Relaxed surfaces of Sc4InSe6 (Cmcm)

Miller indices refer to the conventional cell with roughly a = 3.9 Å, b = 13.0 Å, c = 20.5 Å. A slab's termination, or an adsorbate's site, needn't be the most stable one. Unless it was free, the lattice is the bulk crystal's, which may come from another functional.

A (001) slab (2 In, 8 Sc and 12 Se atoms), relaxed in RPBE with the first 14 atoms held:
22
Lattice="3.96 0 0 1.98 6.5937 0 0 0 33.7301" pbc="T T F"
Se 1.98 2.993 10.982
Sc 3.96 4.827 11.829
Se 0 0 12.666
Sc 1.98 1.767 13.504
Se 3.96 3.601 14.35
Sc 1.98 5.411 15.389
Se 1.98 0.553 15.847
In 3.96 2.286 17.883
Se 1.98 4.593 17.883
Se 1.98 0.553 19.918
Sc 1.98 5.411 20.376
Se 3.96 3.601 21.415
Sc 1.98 1.767 22.262
Se 0 0 23.099
In 1.98 4.024 6.646
Se 3.96 2.07 7.402
Se 3.96 5.997 9.487
Sc 3.96 1.2 9.712
Sc 3.96 4.832 24.045
Se 1.98 3.012 24.838
Sc 3.96 1.103 25.477
Se 3.96 6.193 26.408

A (001) slab (2 In, 8 Sc and 12 Se atoms), relaxed in RPBE with the first 17 atoms held:
22
Lattice="3.96 0 0 1.98 6.5937 0 0 0 33.7301" pbc="T T F"
In 1.98 4.024 5.396
Se 3.96 2.07 6.152
Se 3.96 5.997 8.237
Sc 3.96 1.2 8.462
Se 1.98 2.993 9.732
Sc 3.96 4.827 10.579
Se 0 0 11.416
Sc 1.98 1.767 12.254
Se 3.96 3.601 13.1
Sc 1.98 5.411 14.139
Se 1.98 0.553 14.597
In 3.96 2.286 16.633
Se 1.98 4.593 16.633
Se 1.98 0.553 18.668
Sc 1.98 5.411 19.126
Se 3.96 3.601 20.165
Sc 1.98 1.767 21.012
Se 1.98 6.491 21.762
Sc 3.96 4.759 22.773
Se 1.98 2.945 23.579
Sc 3.96 1.012 24.149
Se 3.96 6.125 25.115

A (001) slab with O added as an adsorbate (4 In, 1 O, 16 Sc and 24 Se atoms), relaxed in RPBE with the first 34 atoms held:
45
Lattice="1.98 6.5937 0 -7.9201 0 0 0 0 33.7301" pbc="T T F"
In -5.94 4.024 5.396
In -1.98 4.024 5.396
Se -3.96 2.07 6.152
Se 0 2.07 6.152
Se -3.96 5.997 8.237
Se 0 5.997 8.237
Sc -3.96 1.2 8.462
Sc 0 1.2 8.462
Se -5.94 2.993 9.732
Se -1.98 2.993 9.732
Sc -3.96 4.827 10.579
Sc 0 4.827 10.579
Se -3.96 0 11.416
Se 0 0 11.416
Sc -5.94 1.767 12.254
Sc -1.98 1.767 12.254
Se -3.96 3.601 13.1
Se 0 3.601 13.1
Sc -5.94 5.411 14.139
Sc -1.98 5.411 14.139
Se -5.94 0.553 14.597
Se -1.98 0.553 14.597
In -3.96 2.286 16.633
In 0 2.286 16.633
Se -5.94 4.593 16.633
Se -1.98 4.593 16.633
Se -5.94 0.553 18.668
Se -1.98 0.553 18.668
Sc -5.94 5.411 19.126
Sc -1.98 5.411 19.126
Se -3.96 3.601 20.165
Se 0 3.601 20.165
Sc -5.94 1.767 21.012
Sc -1.98 1.767 21.012
Se -1.991 6.573 21.804
Se 1.956 6.592 21.921
Sc -3.877 4.772 22.682
Sc -0.093 5.031 23.046
Se -5.954 2.998 23.379
Se -1.893 3.069 23.49
Sc 0.004 1.205 24.835
Se -4.233 5.688 25.076
Sc -4.92 1.313 25.333
Se -0.323 6.455 25.299
O -6.569 1.831 26.092

A (001) slab with O added as an adsorbate (4 In, 1 O, 16 Sc and 24 Se atoms), relaxed in RPBE with the first 34 atoms held:
45
Lattice="1.98 6.5937 0 -7.9201 0 0 0 0 33.7301" pbc="T T F"
In -5.94 4.024 5.396
In -1.98 4.024 5.396
Se -3.96 2.07 6.152
Se 0 2.07 6.152
Se -3.96 5.997 8.237
Se 0 5.997 8.237
Sc -3.96 1.2 8.462
Sc 0 1.2 8.462
Se -5.94 2.993 9.732
Se -1.98 2.993 9.732
Sc -3.96 4.827 10.579
Sc 0 4.827 10.579
Se -3.96 0 11.416
Se 0 0 11.416
Sc -5.94 1.767 12.254
Sc -1.98 1.767 12.254
Se -3.96 3.601 13.1
Se 0 3.601 13.1
Sc -5.94 5.411 14.139
Sc -1.98 5.411 14.139
Se -5.94 0.553 14.597
Se -1.98 0.553 14.597
In -3.96 2.286 16.633
In 0 2.286 16.633
Se -5.94 4.593 16.633
Se -1.98 4.593 16.633
Se -5.94 0.553 18.668
Se -1.98 0.553 18.668
Sc -5.94 5.411 19.126
Sc -1.98 5.411 19.126
Se -3.96 3.601 20.165
Se 0 3.601 20.165
Sc -5.94 1.767 21.012
Sc -1.98 1.767 21.012
Se -4.054 0.128 21.546
Se -5.869 6.324 21.874
Sc -3.438 4.577 22.961
Sc 0.285 4.476 23.154
O -1.541 5.017 23.532
Se -5.715 2.688 23.638
Se -1.951 2.314 23.67
Sc -3.608 0.243 24.324
Sc -7.67 0.786 24.277
Se -3.854 5.87 25.328
Se 0.531 5.856 25.528

A (001) slab with O added as an adsorbate (4 In, 1 O, 16 Sc and 24 Se atoms), relaxed in RPBE with the first 34 atoms held:
45
Lattice="1.98 6.5937 0 -7.9201 0 0 0 0 33.7301" pbc="T T F"
In -5.94 4.024 5.396
In -1.98 4.024 5.396
Se -3.96 2.07 6.152
Se 0 2.07 6.152
Se -3.96 5.997 8.237
Se 0 5.997 8.237
Sc -3.96 1.2 8.462
Sc 0 1.2 8.462
Se -5.94 2.993 9.732
Se -1.98 2.993 9.732
Sc -3.96 4.827 10.579
Sc 0 4.827 10.579
Se -3.96 0 11.416
Se 0 0 11.416
Sc -5.94 1.767 12.254
Sc -1.98 1.767 12.254
Se -3.96 3.601 13.1
Se 0 3.601 13.1
Sc -5.94 5.411 14.139
Sc -1.98 5.411 14.139
Se -5.94 0.553 14.597
Se -1.98 0.553 14.597
In -3.96 2.286 16.633
In 0 2.286 16.633
Se -5.94 4.593 16.633
Se -1.98 4.593 16.633
Se -5.94 0.553 18.668
Se -1.98 0.553 18.668
Sc -5.94 5.411 19.126
Sc -1.98 5.411 19.126
Se -3.96 3.601 20.165
Se 0 3.601 20.165
Sc -5.94 1.767 21.012
Sc -1.98 1.767 21.012
Se -3.957 0.044 21.947
Se -5.934 6.568 21.868
Sc -0.036 4.872 22.728
Se -6.065 2.922 23.511
Se -1.857 2.967 23.516
Sc -0.06 1.036 24.283
Sc -4.025 0.995 24.719
Sc -3.982 4.061 24.834
Se 0.024 5.988 25.174
O -3.92 2.537 25.865
Se -4.17 6.465 25.854

A (001) slab (4 In, 16 Sc and 24 Se atoms), relaxed in RPBE with the first 34 atoms held:
44
Lattice="1.98 6.5937 0 -7.9201 0 0 0 0 33.7301" pbc="T T F"
In -5.94 4.024 5.396
In -1.98 4.024 5.396
Se -3.96 2.07 6.152
Se 0 2.07 6.152
Se -3.96 5.997 8.237
Se 0 5.997 8.237
Sc -3.96 1.2 8.462
Sc 0 1.2 8.462
Se -5.94 2.993 9.732
Se -1.98 2.993 9.732
Sc -3.96 4.827 10.579
Sc 0 4.827 10.579
Se -3.96 0 11.416
Se 0 0 11.416
Sc -5.94 1.767 12.254
Sc -1.98 1.767 12.254
Se -3.96 3.601 13.1
Se 0 3.601 13.1
Sc -5.94 5.411 14.139
Sc -1.98 5.411 14.139
Se -5.94 0.553 14.597
Se -1.98 0.553 14.597
In -3.96 2.286 16.633
In 0 2.286 16.633
Se -5.94 4.593 16.633
Se -1.98 4.593 16.633
Se -5.94 0.553 18.668
Se -1.98 0.553 18.668
Sc -5.94 5.411 19.126
Sc -1.98 5.411 19.126
Se -3.96 3.601 20.165
Se 0 3.601 20.165
Sc -5.94 1.767 21.012
Sc -1.98 1.767 21.012
Se -5.94 6.489 21.762
Se -1.979 6.491 21.762
Sc -3.957 4.759 22.77
Sc -0.001 4.758 22.772
Se -5.938 2.944 23.581
Se -1.977 2.943 23.58
Sc -3.958 1.012 24.15
Sc 0.004 1.011 24.149
Se -3.957 6.123 25.113
Se 0.003 6.125 25.113

A (001) slab with CO added as an adsorbate (1 C, 4 In, 1 O, 16 Sc and 24 Se atoms), relaxed in RPBE with the first 34 atoms held:
46
Lattice="1.98 6.5937 0 -7.9201 0 0 0 0 33.7301" pbc="T T F"
In -5.94 4.024 5.396
In -1.98 4.024 5.396
Se -3.96 2.07 6.152
Se 0 2.07 6.152
Se -3.96 5.997 8.237
Se 0 5.997 8.237
Sc -3.96 1.2 8.462
Sc 0 1.2 8.462
Se -5.94 2.993 9.732
Se -1.98 2.993 9.732
Sc -3.96 4.827 10.579
Sc 0 4.827 10.579
Se -3.96 0 11.416
Se 0 0 11.416
Sc -5.94 1.767 12.254
Sc -1.98 1.767 12.254
Se -3.96 3.601 13.1
Se 0 3.601 13.1
Sc -5.94 5.411 14.139
Sc -1.98 5.411 14.139
Se -5.94 0.553 14.597
Se -1.98 0.553 14.597
In -3.96 2.286 16.633
In 0 2.286 16.633
Se -5.94 4.593 16.633
Se -1.98 4.593 16.633
Se -5.94 0.553 18.668
Se -1.98 0.553 18.668
Sc -5.94 5.411 19.126
Sc -1.98 5.411 19.126
Se -3.96 3.601 20.165
Se 0 3.601 20.165
Sc -5.94 1.767 21.012
Sc -1.98 1.767 21.012
Se -5.939 6.493 21.763
Se -1.981 6.499 21.765
Sc -3.938 4.778 22.776
Sc -0.019 4.774 22.772
Se -5.954 2.948 23.553
Se -1.964 2.949 23.562
Sc -3.962 1.045 24.241
Sc 0.006 1.006 24.156
Se -3.994 6.093 25.12
Se 0.036 6.1 25.118
C -3.975 1.937 26.409
O -3.983 2.32 27.489

A (001) slab with CO added as an adsorbate (1 C, 4 In, 1 O, 16 Sc and 24 Se atoms), relaxed in RPBE with the first 34 atoms held:
46
Lattice="1.98 6.5937 0 -7.9201 0 0 0 0 33.7301" pbc="T T F"
In -5.94 4.024 5.396
In -1.98 4.024 5.396
Se -3.96 2.07 6.152
Se 0 2.07 6.152
Se -3.96 5.997 8.237
Se 0 5.997 8.237
Sc -3.96 1.2 8.462
Sc 0 1.2 8.462
Se -5.94 2.993 9.732
Se -1.98 2.993 9.732
Sc -3.96 4.827 10.579
Sc 0 4.827 10.579
Se -3.96 0 11.416
Se 0 0 11.416
Sc -5.94 1.767 12.254
Sc -1.98 1.767 12.254
Se -3.96 3.601 13.1
Se 0 3.601 13.1
Sc -5.94 5.411 14.139
Sc -1.98 5.411 14.139
Se -5.94 0.553 14.597
Se -1.98 0.553 14.597
In -3.96 2.286 16.633
In 0 2.286 16.633
Se -5.94 4.593 16.633
Se -1.98 4.593 16.633
Se -5.94 0.553 18.668
Se -1.98 0.553 18.668
Sc -5.94 5.411 19.126
Sc -1.98 5.411 19.126
Se -3.96 3.601 20.165
Se 0 3.601 20.165
Sc -5.94 1.767 21.012
Sc -1.98 1.767 21.012
Se -5.94 6.488 21.755
Se -1.98 6.503 21.781
Sc -3.957 4.761 22.765
Sc -0.003 4.762 22.766
Se -5.943 2.944 23.572
Se -1.975 2.945 23.575
Sc 0 1.013 24.136
Sc -3.958 1.024 24.195
Se -3.971 6.116 25.111
Se 0.013 6.113 25.112
O -3.96 2.306 26.89
C -3.96 2.776 27.931

A (132) slab (8 In, 32 Sc and 48 Se atoms), relaxed in r2SCAN+rVV10 with the first 38 atoms held:
88
Lattice="8.6943 0 0 -3.4929 21.0475 0 0 0 25.8473" pbc="T T F"
Sc 2.595 18.745 11.047
Se 7.584 3.709 11.444
Se -0.876 12.263 11.382
In 1.826 3.699 11.478
Se 6.094 8.944 11.537
Sc -0.005 9.818 11.502
Se 2.615 10.697 11.492
Sc 5.243 11.681 11.519
Se 0 19.468 11.537
Sc 6.944 6.207 11.556
Se 0.878 7.192 11.583
Sc 3.498 8.071 11.573
In 1.667 14.189 11.597
Se 4.603 14.18 11.631
Se 4.369 5.626 11.693
Sc -2.595 20.192 12.027
Se -0.876 15.94 12.429
Se 3.478 20.934 12.499
Sc 5.243 16.362 12.852
Sc 4.343 0.737 12.995
Se 2.615 17.213 13.348
Se 1.769 1.159 13.418
Sc -0.005 17.955 13.82
Se 4.983 2.919 14.216
Se 5.217 11.473 14.154
In 7.92 2.91 14.25
Sc 4.343 5.418 14.328
Sc 0.898 7.281 14.345
Se 3.493 8.155 14.31
Sc 6.088 9.028 14.275
Se 0.015 9.907 14.265
Sc 2.642 10.892 14.292
Se -2.601 18.678 14.31
Se 6.971 6.402 14.355
In -0.934 13.4 14.37
Se 2.003 13.39 14.403
Se 1.769 4.836 14.466
Sc 3.498 19.402 14.8
Se 6.775 2.522 7.756
Se -1.119 18.866 7.842
Se 1.634 5.084 7.896
Se 1.697 12.945 8.222
Se -1.495 14.96 8.57
In 4.476 4.373 8.719
Se -0.016 9.787 8.684
Se 5.246 11.501 8.726
In 4.146 14.884 8.712
Sc 5.259 19.6 8.671
Se 2.649 20.147 8.729
Se 7.002 6.502 8.823
Se 3.516 8.148 8.774
Sc -0.785 12.547 8.832
Sc -0.499 4.204 8.886
Sc 2.623 10.703 8.901
Sc 0.974 7.31 8.963
Sc 6.059 8.977 8.992
Sc -0.003 20.739 9.318
Se 1.768 16.679 9.735
Se 0.9 0.708 9.768
Sc -0.753 17.006 9.882
Sc 6.847 1.328 10.078
Se 4.303 1.879 10.543
Se 5.23 17.955 10.641
Se 0.864 20.191 15.206
Se 5.284 15.22 15.305
Sc 2.74 15.771 15.77
Sc 1.645 0.093 15.965
Se 7.818 0.42 16.112
Se -0.008 16.391 16.079
Sc -2.597 17.407 16.529
Sc 6.964 6.396 16.947
Sc 3.528 8.122 16.855
Sc -0.081 9.789 16.884
Sc 1.677 4.552 17.015
Se 2.584 10.597 17.024
Sc 1.392 12.895 16.961
In 5.441 2.215 17.135
Se 4.34 5.598 17.122
Se 6.07 8.951 17.073
In 5.111 12.726 17.129
Se 3.445 18 17.118
Se 0.908 7.312 17.164
Sc 0.835 18.546 17.177
Se 2.387 2.139 17.277
Se 7.889 4.154 17.625
Se -0.741 12.015 17.951
Se -1.482 19.281 18.005
Se 2.812 14.577 18.091

A (134) slab (10 In, 40 Sc and 60 Se atoms), relaxed in r2SCAN+rVV10 with the first 38 atoms held:
110
Lattice="8.6943 0 0 1.7084 23.2964 0 0 0 27.5931" pbc="T T F"
Se 2.615 9.08 11.665
Sc 7.844 15.686 11.829
Sc 5.243 10.03 11.926
Se 7.818 10.628 11.93
Sc 8.7 19.602 11.94
Se 4.983 0.878 12.46
In 7.92 0.861 12.49
Se 5.216 16.394 12.514
In 1.667 12.447 12.598
Se 4.603 12.43 12.629
Se 6.079 20.21 12.575
Sc 2.595 17.003 13.148
Se 1.769 2.68 13.158
Sc 4.343 3.278 13.163
Sc 3.451 20.919 13.259
Se 6.971 4.228 13.423
Sc 0.898 5.084 13.623
Se 3.493 5.941 13.797
Se 7.818 13.95 13.823
Se 8.694 17.589 13.797
Se 9.571 21.228 13.771
Sc 6.088 6.797 13.97
Se 8.709 7.653 14.17
Sc 5.243 14.259 14.334
Sc 2.642 8.603 14.43
Se 5.217 9.201 14.435
Sc 6.099 18.175 14.445
Se 2.615 14.967 15.019
Se 4.091 22.747 14.965
In 7.028 22.73 14.995
Se 2.003 11.003 15.133
In 7.76 11.02 15.103
Se 3.478 18.783 15.079
Se 7.862 1.253 15.663
Sc 1.743 1.851 15.668
Sc 8.689 15.576 15.653
Sc 9.545 19.492 15.764
Se 4.371 2.801 15.928
In 4.415 3.659 7.233
Se 1.696 4.042 7.333
Se 1.469 19.271 7.592
Se 7.041 5.696 8.08
Se 4.174 0.369 8.422
Sc 0.963 6.206 8.377
Se 3.499 7.285 8.421
Sc 7.842 19.837 8.548
Se 5.216 20.259 8.722
Sc 6.087 7.984 8.837
Se 8.714 8.822 8.763
Se 4.173 16.67 8.778
Se 1.666 12.062 8.947
Sc 2.604 9.731 9.141
Se 5.262 10.529 9.175
Sc 1.834 17.298 9.444
Sc 7.908 11.529 9.532
Sc 2.598 20.784 9.468
In 1.892 2.304 9.681
Se 7.72 2.484 9.895
In 4.335 13.815 9.886
Sc 5.287 1.895 10.037
Se 7.257 13.976 9.971
Se 7.8 17.757 10.051
Se 8.704 21.64 10.145
Sc 5.151 18.271 10.531
Se 4.402 4.22 10.577
Sc 7.031 4.866 10.623
Sc 5.924 22.099 10.566
Se 0.938 5.658 10.955
Sc 3.51 6.599 11.141
Se 3.411 22.586 11.165
Se 1.718 15.385 11.275
Se 6.109 7.389 11.361
Se 2.625 18.987 11.356
Sc 8.697 8.213 11.464
Sc 6.983 3.668 16.129
Se 0.877 4.492 16.232
Se 6.069 16.191 16.237
Se 6.977 19.792 16.318
Se 5.283 12.591 16.428
Sc 3.476 5.283 16.453
Se 6.048 6.223 16.638
Sc 8.649 7.015 16.97
Se 2.584 7.661 17.016
Sc 2.77 13.078 17.027
Sc 3.543 16.906 17.063
Se 8.684 13.537 17.449
Se 9.589 17.421 17.542
Sc 1.699 9.986 17.556
Se 10.131 21.201 17.622
Se 7.96 9.398 17.698
In 4.359 21.362 17.707
In 5.093 9.577 17.912
Sc 7.772 0.352 18.061
Sc 6.096 14.393 18.125
Sc 6.86 17.879 18.149
Se 1.724 1.352 18.418
Sc 4.382 2.15 18.452
Se 7.029 23.116 18.646
Se 6.966 3.059 18.83
Sc 0.899 3.897 18.756
Se 4.522 18.508 18.815
Se 3.478 14.919 18.871
Sc 9.546 15.34 19.045
Se 3.487 4.596 19.172
Sc 6.023 5.675 19.217
Se 2.812 11.512 19.171
Se 8.639 6.185 19.513
Se 7.225 15.906 20.001
Se 5.29 7.839 20.26
In 2.571 8.222 20.36

A (112) slab (6 In, 24 Sc and 36 Se atoms), relaxed in r2SCAN+rVV10 with the first 22 atoms held:
66
Lattice="6.7411 0 0 2.2361 21.565 0 0 0 24.9948" pbc="T T F"
Se 6.741 9.5 10.94
Se 7.859 20.283 10.94
Se 4.491 18.363 11.315
Se 5.635 5.96 11.445
Sc 5.644 12.08 11.536
Se 7.847 16.629 11.754
Sc 4.512 8.253 11.927
In 3.474 3.691 12.078
Se 4.819 14.45 12.143
Sc 6.72 1.07 12.156
Se 3.373 10.721 12.469
Sc 5.63 20.594 12.5
Se 2.25 6.998 12.901
Sc 2.229 18.69 12.87
Se 0.804 3.269 13.228
Sc 5.644 16.648 13.214
In 2.149 14.028 13.292
Sc 1.111 9.465 13.443
Se 4.517 1.089 13.617
Sc 6.72 5.638 13.834
Se 6.729 11.759 13.925
Se 3.368 20.921 14.055
Se 0.042 0.219 7.547
Se 7.777 11.114 7.57
Se 6.764 7.42 7.84
Se 5.618 19.7 7.92
Se 2.157 17.893 8.211
In 2.874 15.242 8.291
Se 5.647 15.697 8.336
In 4.943 5.236 8.489
Sc 6.805 13.354 8.474
Sc 5.762 9.644 8.561
Sc 4.628 0.113 9.045
Sc 0.914 2.202 8.978
Se 4.541 12.041 9.044
Sc 3.393 19.923 9.224
Se 1.905 4.544 9.39
Se 3.403 8.372 9.441
Sc 6.673 17.815 9.531
Sc 2.297 10.772 9.904
Sc 1.125 6.938 10.111
Se 5.458 2.378 10.2
Se 2.25 0.641 10.591
Se 7.954 13.086 10.72
Se 5.644 8.111 14.354
Se 6.696 18.988 14.37
Sc 5.086 13.676 14.61
Se 3.448 17.012 14.683
Se 4.633 4.588 15.186
Sc 3.373 6.865 15.209
Sc 4.584 10.424 15.282
Se 6.649 15.408 15.549
Sc 6.786 3.255 15.764
Sc 4.362 19.346 15.847
Sc 7.832 21.119 15.818
Se 2.314 9.251 15.903
Sc 8.062 17.476 15.975
In 2.686 1.765 16.158
Se 1.243 5.621 16.345
Se 3.613 12.622 16.35
Sc 6.972 8.046 16.584
Se 5.669 21.008 17.31
Se 6.453 1.407 17.355
Se 2.294 19.273 17.457
Se 5.506 9.738 17.707
In 5.884 12.506 18.156

A (131) slab (8 In, 32 Sc and 48 Se atoms), relaxed in r2SCAN+rVV10 with the first 30 atoms held:
88
Lattice="8.6943 0 0 2.6007 20.4466 0 0 0 27.0334" pbc="T T F"
Sc 3.488 18.038 11.409
Se 9.587 18.821 11.796
Sc 6.991 19.604 12.184
Se 8.71 11.661 12.619
In 2.559 13.599 12.571
Se 5.496 13.594 12.606
Se 4.371 20.403 12.55
Sc 6.135 11.104 12.834
Sc 7.836 0.867 12.926
Se 3.507 10.124 12.941
Sc 9.581 9.255 13.07
Se 6.986 8.394 13.223
Se 8.71 15.446 13.158
Se 5.262 1.342 13.289
Sc 4.391 7.534 13.377
Se 1.77 6.664 13.506
Sc 6.135 15.921 13.52
Sc 7.836 5.685 13.613
Se 8.476 3.195 13.841
Se 5.262 5.127 13.828
In 2.719 3.19 13.875
Se 3.507 16.832 13.896
Sc 9.581 17.631 14.263
Se 6.986 18.414 14.65
Sc 4.391 19.198 15.038
In 8.652 13.192 15.425
Se 10.464 19.997 15.404
Se 6.109 11.255 15.473
Se 2.895 13.187 15.46
Sc 3.535 10.697 15.688
Se 4.944 16.605 7.147
Sc 2.685 17.155 8.116
Se 8.728 17.736 8.195
Sc 6.068 18.282 8.699
Se 3.511 19.443 8.973
Se 2.529 11.768 9.25
Se 8.145 13.961 9.495
Sc 9.481 19.979 9.53
Se 4.303 0.282 9.633
In 5.194 13.8 9.551
Se 6.132 10.493 10.091
Sc 8.789 11.528 10.055
Sc 1.768 1.242 10.277
Se 9.576 8.73 10.332
Se 2.638 15.815 10.268
Se 7.87 1.778 10.382
Se 2.408 3.728 10.443
Sc 3.481 9.727 10.356
Se 4.339 7.158 10.591
Sc 8.72 16.199 10.576
Sc 6.934 7.982 10.7
Se 7.877 5.571 10.9
Sc 1.757 6.181 10.935
In 5.383 3.622 11.045
Se 6.108 17.18 11.075
Se 9.586 9.7 15.722
Sc 5.242 0.459 15.821
Sc 6.953 8.822 15.929
Se 4.37 7.956 15.992
Se 2.665 0.991 16.067
Se 6.078 15.044 16.101
Sc 1.795 7.116 16.19
Sc 3.487 15.643 16.202
Se 7.861 6.199 16.28
Sc 5.235 5.202 16.49
Se 2.649 4.661 16.553
Se 9.616 16.469 16.807
Se 5.907 2.732 16.881
Sc 7.021 17.32 16.964
In 8.815 2.684 17.107
Se 4.383 17.946 17.528
Sc 10.479 18.878 17.753
Se 7.816 19.543 18.249
Sc 9.528 10.159 18.307
Se 3.442 10.729 18.365
Se 8.841 12.536 18.408
In 6.088 12.755 18.375
Sc 2.564 0.139 18.503
Sc 4.376 8.32 18.534
Se 6.98 9.115 18.681
Sc 7.866 6.568 18.862
Se 1.76 7.528 18.921
Sc 2.544 4.738 19.137
Se 5.191 5.823 19.174
Se 0.092 0.217 19.28
Se 3.179 2.318 19.715
In 6.146 2.304 19.801
Se 8.77 4.443 19.874

A (132) slab (8 In, 32 Sc and 48 Se atoms), relaxed in r2SCAN+rVV10 with the first 38 atoms held:
88
Lattice="8.6943 0 0 -3.4929 21.0475 0 0 0 26.9797" pbc="T T F"
Sc 3.488 16.376 11.613
Se 0.016 9.894 11.948
Se -0.218 1.34 12.01
In 2.719 1.33 12.044
Sc 7.836 3.838 12.122
Se 1.77 4.823 12.149
Sc 4.391 5.702 12.139
Se 6.986 6.575 12.104
Sc 0.887 7.448 12.068
Se 3.507 8.328 12.058
Sc 6.135 9.312 12.085
Se 0.892 17.099 12.104
In 2.559 11.82 12.163
Se 5.496 11.811 12.197
Se 5.262 3.257 12.259
Sc -1.703 17.823 12.594
Se 0.016 13.571 12.995
Se 4.371 18.565 13.065
Sc 6.135 13.993 13.418
Sc 1.743 19.416 13.561
Se 3.507 14.844 13.914
Se -0.832 19.837 13.985
Sc 0.887 15.586 14.386
Se 6.109 9.104 14.72
In 0.118 0.541 14.816
Se 5.875 0.55 14.783
Sc 6.98 6.659 14.841
Se 0.907 7.538 14.831
Sc 5.236 3.048 14.894
Se 7.864 4.033 14.921
Sc 1.79 4.912 14.911
Se 4.385 5.786 14.876
Sc 3.535 8.523 14.858
In -0.042 11.03 14.936
Se -1.708 16.309 14.876
Se 2.661 2.467 15.032
Se 2.895 11.021 14.97
Sc 4.391 17.033 15.366
Se 4.951 15.5 7.215
Sc 2.683 15.928 8.229
Se 0.027 16.502 8.383
Se 2.545 10.497 8.631
Sc -2.629 16.986 8.957
In 5.259 2.143 9.149
Se 2.505 2.325 9.144
In 5.195 12.446 9.194
Se -0.549 12.603 9.159
Se 4.367 5.758 9.333
Se 0.894 7.343 9.294
Se 6.143 9.099 9.291
Se 7.902 4.118 9.447
Sc 3.484 8.316 9.442
Sc 0.11 10.117 9.389
Se 3.502 18.085 9.367
Sc 1.821 4.672 9.537
Sc 6.964 6.527 9.545
Sc 0.783 18.538 9.999
Se 2.635 14.322 10.188
Se -1.785 19.284 10.223
Sc 0.024 14.663 10.535
Sc 4.383 20.092 10.977
Se 1.776 20.659 11.147
Se 6.107 15.573 11.165
Se 6.103 12.75 15.833
Se 1.771 17.835 15.815
Sc 3.495 13.316 16.002
Sc -0.84 18.746 16.444
Se 0.968 14.125 16.756
Se 5.243 19.087 16.791
Sc -1.599 14.87 16.98
Sc 4.407 5.833 17.435
Sc 0.856 7.688 17.442
Sc 7.887 4.045 17.538
Se 3.469 8.243 17.533
Sc 2.567 2.244 17.591
Se 7.004 6.603 17.647
Se 4.376 15.323 17.613
Se 5.228 3.262 17.688
Se 1.783 5.018 17.686
Se 0.172 10.036 17.836
In 6.112 10.218 17.83
Se -0.267 20.806 17.82
In 2.683 20.963 17.786
Sc 1.813 16.422 18.023
Se 0.132 1.863 18.349
Se -0.843 16.906 18.596
Sc 5.195 17.48 18.751
Se 2.927 17.908 19.764

A (134) slab (10 In, 40 Sc and 60 Se atoms), relaxed in r2SCAN+rVV10 with the first 38 atoms held:
110
Lattice="8.6943 0 0 1.7084 23.2964 0 0 0 27.5931" pbc="T T F"
Se 2.615 9.08 11.665
Sc 7.844 15.686 11.829
Sc 5.243 10.03 11.926
Se 7.818 10.628 11.93
Sc 8.7 19.602 11.94
Se 4.983 0.878 12.46
In 7.92 0.861 12.49
Se 5.216 16.394 12.514
In 1.667 12.447 12.598
Se 4.603 12.43 12.629
Se 6.079 20.21 12.575
Sc 2.595 17.003 13.148
Se 1.769 2.68 13.158
Sc 4.343 3.278 13.163
Sc 3.451 20.919 13.259
Se 6.971 4.228 13.423
Sc 0.898 5.084 13.623
Se 3.493 5.941 13.797
Se 7.818 13.95 13.823
Se 8.694 17.589 13.797
Se 9.571 21.228 13.771
Sc 6.088 6.797 13.97
Se 8.709 7.653 14.17
Sc 5.243 14.259 14.334
Sc 2.642 8.603 14.43
Se 5.217 9.201 14.435
Sc 6.099 18.175 14.445
Se 2.615 14.967 15.019
Se 4.091 22.747 14.965
In 7.028 22.73 14.995
Se 2.003 11.003 15.133
In 7.76 11.02 15.103
Se 3.478 18.783 15.079
Se 7.862 1.253 15.663
Sc 1.743 1.851 15.668
Sc 8.689 15.576 15.653
Sc 9.545 19.492 15.764
Se 4.371 2.801 15.928
Se 1.746 4.135 7.205
Se 1.483 19.279 7.603
In 6.748 15.703 7.761
Se 6.99 5.647 8.091
Sc 0.923 6.135 8.312
Se 4.372 0.23 8.397
Se 3.455 7.296 8.44
Sc 7.857 19.892 8.549
Se 5.21 20.213 8.735
Sc 6.042 7.927 8.814
Se 8.669 8.805 8.764
Se 1.579 12.03 8.813
Se 4.205 16.622 8.791
Sc 2.569 9.712 9.131
Se 5.236 10.512 9.168
In 1.972 2.437 9.269
Sc 7.871 11.413 9.499
Sc 1.85 17.35 9.469
Sc 2.62 20.795 9.494
In 4.097 13.671 9.934
Sc 5.244 1.901 9.999
Se 7.726 2.438 9.957
Se 7.155 13.944 9.952
Se 7.81 17.743 10.02
Se 8.745 21.631 10.19
Se 4.387 4.22 10.608
Sc 7.014 4.824 10.596
Sc 5.169 18.304 10.592
Sc 5.937 22.091 10.553
Se 0.917 5.666 10.949
Sc 3.492 6.598 11.117
Se 1.707 15.382 11.25
Se 3.434 22.604 11.176
Se 6.098 7.379 11.354
Se 2.639 18.997 11.379
Sc 8.685 8.209 11.463
Sc 6.995 3.672 16.131
Se 0.888 4.502 16.24
Se 6.055 16.181 16.214
Se 6.987 19.795 16.344
Se 5.26 12.574 16.417
Sc 3.494 5.284 16.476
Se 6.069 6.215 16.644
Sc 8.666 7.057 16.998
Se 2.599 7.661 16.985
Sc 2.757 13.087 17.041
Sc 3.525 16.874 17.001
Se 8.643 13.546 17.403
Se 7.955 9.443 17.636
Sc 1.742 9.98 17.594
Se 9.579 17.434 17.573
Se 10.233 21.234 17.641
In 4.598 21.507 17.659
Sc 7.809 0.468 18.095
Sc 6.074 14.382 18.099
Sc 6.844 17.828 18.124
In 5.014 9.444 18.324
Se 1.75 1.369 18.425
Sc 4.417 2.169 18.462
Se 7.011 3.076 18.829
Sc 0.944 3.954 18.779
Se 4.49 18.555 18.802
Se 7.115 23.147 18.78
Se 3.484 14.964 18.858
Sc 9.531 15.286 19.044
Se 3.531 4.585 19.153
Se 2.614 11.651 19.196
Sc 6.063 5.746 19.281
Se 8.69 6.234 19.503
In 1.946 19.474 19.832
Se 7.212 15.898 19.991
Se 5.24 7.746 20.388
